Relaxed crystal structures

Tm5SiS5 (C2/m), relaxed in r2SCAN:
{"group": "C2/m", "cell": {"a": 12.322, "b": 5.467, "c": 7.777, "beta": 108.44}, "sites": [["Tm", "2a", 0, 0, 0], ["Tm", "4i", 0.3356, 0, 0.6646], ["Tm", "4i", 0.34, 0, 0.1751], ["Si", "2b", 0, 0.5, 0], ["S", "2d", 0, 0.5, 0.5], ["S", "4i", 0.172, 0, 0.3333], ["S", "4i", 0.1725, 0, 0.8409]]}

NaLa3SiS3 (I4132), relaxed in r2SCAN:
{"group": "I4_132", "cell": {"a": 12.022}, "sites": [["Na", "8b", 0.875, 0.875, 0.875], ["La", "24g", 0.125, 0.1274, 0.3774], ["Si", "8a", 0.125, 0.125, 0.125], ["S", "24h", 0.125, 0.3725, 0.8775]]}

NaSr4SiS4 (P-4b2), no spin, relaxed in r2SCAN:
{"group": "P-4b2", "cell": {"a": 8.53, "c": 29.761}, "sites": [["Si", "8i", 0.141, 0.0125, 0.0288], ["Na", "8i", 0.9653, 0.3017, 0.055], ["Sr", "8i", 0.2379, -0.0008, 0.1446], ["S", "8i", 0.9991, 0.2626, 0.1458], ["S", "8i", 0.2461, 0, 0.2459], ["Sr", "8i", -0.0001, 0.2534, 0.2462], ["Sr", "8i", 0.249, 0, 0.3476], ["S", "8i", 0, 0.2511, 0.3478], ["S", "8i", 0.2498, 0, 0.4492], ["Sr", "8i", 0, 0.2502, 0.4492]]}

NaCa4SiS4 (Pban), relaxed in r2SCAN:
{"group": "Pban", "origin": 2, "cell": {"a": 5.72, "b": 11.35, "c": 28.362}, "sites": [["Na", "8m", 0.1112, 0.0916, 0.0541], ["Si", "8m", 0.1056, 0.6764, 0.969], ["Ca", "8m", 0.0165, 0.6305, 0.8504], ["S", "8m", 0.0161, 0.1197, 0.1493], ["Ca", "8m", 0.0058, 0.1234, 0.2492], ["S", "8m", 0.0058, 0.6267, 0.7508], ["Ca", "8m", 0.0019, 0.6254, 0.6504], ["S", "8m", 0.002, 0.1245, 0.3496], ["Ca", "8m", 0.0005, 0.1249, 0.4499], ["S", "8m", 0.0005, 0.6251, 0.5502]]}

KSr4SiS4 (Pban), relaxed in r2SCAN:
{"group": "Pban", "origin": 2, "cell": {"a": 6.088, "b": 12.092, "c": 30.628}, "sites": [["K", "8m", 0.117, 0.0903, 0.0566], ["Si", "8m", 0.1143, 0.6806, 0.9715], ["Sr", "8m", 0.0154, 0.6304, 0.8441], ["S", "8m", 0.0131, 0.1202, 0.1562], ["Sr", "8m", 0.005, 0.1235, 0.2538], ["S", "8m", 0.0051, 0.6267, 0.7465], ["Sr", "8m", 0.0015, 0.6255, 0.6478], ["S", "8m", 0.0015, 0.1245, 0.3523], ["Sr", "8m", 0.0003, 0.1249, 0.4508], ["S", "8m", 0.0003, 0.6251, 0.5493]]}

KBa4SiS4 (Pban), relaxed in r2SCAN:
{"group": "Pban", "origin": 2, "cell": {"a": 6.437, "b": 12.791, "c": 31.837}, "sites": [["K", "8m", 0.1157, 0.0939, 0.0524], ["Si", "8m", 0.1214, 0.684, 0.9722], ["Ba", "8m", 0.02, 0.6312, 0.8527], ["S", "8m", 0.0196, 0.1184, 0.1488], ["Ba", "8m", 0.0072, 0.1231, 0.2479], ["S", "8m", 0.0078, 0.6274, 0.7528], ["Ba", "8m", 0.0026, 0.6256, 0.6513], ["S", "8m", 0.0028, 0.1243, 0.3489], ["Ba", "8m", 0.0007, 0.1249, 0.4496], ["S", "8m", 0.0007, 0.6252, 0.5505]]}

NaSr4SiS4 (P-421m), relaxed in r2SCAN:
{"group": "P-42_1m", "cell": {"a": 6.033, "c": 59.409}, "sites": [["Si", "4e", 0.1426, 0.6426, 0.0605], ["Si", "4e", 0.6429, 0.1429, 0.9679], ["Na", "4e", 0.8043, 0.3043, 0.9263], ["Na", "4e", 0.3114, 0.8114, 0.0179], ["Sr", "4e", 0.2377, 0.7377, 0.1186], ["S", "4e", 0.7627, 0.2627, 0.8808], ["S", "4e", 0.246, 0.746, 0.1693], ["Sr", "4e", 0.7535, 0.2535, 0.8305], ["Sr", "4e", 0.249, 0.749, 0.2203], ["S", "4e", 0.7512, 0.2512, 0.7797], ["S", "4e", 0.2497, 0.7497, 0.2712], ["Sr", "4e", 0.7503, 0.2503, 0.7288], ["Sr", "4e", 0.2499, 0.7499, 0.3221], ["S", "4e", 0.7501, 0.2501, 0.678], ["S", "4e", 0.25, 0.75, 0.3729], ["Sr", "4e", 0.75, 0.25, 0.6271], ["Sr", "4e", 0.25, 0.75, 0.4237], ["S", "4e", 0.75, 0.25, 0.5763], ["S", "4e", 0.25, 0.75, 0.4746], ["Sr", "4e", 0.75, 0.25, 0.5254]]}

NaSr4SiS4 (Ccce), relaxed in r2SCAN:
{"group": "Ccce", "origin": 2, "cell": {"a": 59.271, "b": 12, "c": 6.04}, "sites": [["Na", "16i", 0.0257, 0.0979, 0.1058], ["Si", "16i", 0.9852, 0.6795, 0.1121], ["Sr", "16i", 0.9283, 0.6306, 0.0192], ["S", "16i", 0.0718, 0.1187, 0.0208], ["Sr", "16i", 0.1225, 0.1233, 0.0072], ["S", "16i", 0.8776, 0.6269, 0.0074], ["Sr", "16i", 0.8265, 0.6255, 0.0026], ["S", "16i", 0.1735, 0.1245, 0.0027], ["Sr", "16i", 0.2245, 0.1249, 0.0012], ["S", "16i", 0.7755, 0.6251, 0.0012]]}
